Relaxed structures from a DFT study of TiH2 (I4/mmm)

They can include metastable forms and reference structures, such as a clean host or a free molecule. Learned potentials proposed many of the starting structures, and made any amorphous part.

A crystal (2 H and 1 Ti atoms), relaxed in rev-vdW-DF2:
3
Lattice="-1.5955 1.5955 2.0955 1.5955 -1.5955 2.0955 1.5955 1.5955 -2.0955" pbc="T T T"
Ti 0 0 0
H 1.595 0 1.048
H 0 1.595 1.048

A crystal (2 H and 1 Ti atoms), relaxed in rev-vdW-DF2:
3
Lattice="0 2.2035 2.2035 2.2035 0 2.2035 2.2035 2.2035 0" pbc="T T T"
Ti 0 0 0
H 1.102 1.102 1.102
H 3.305 3.305 3.305
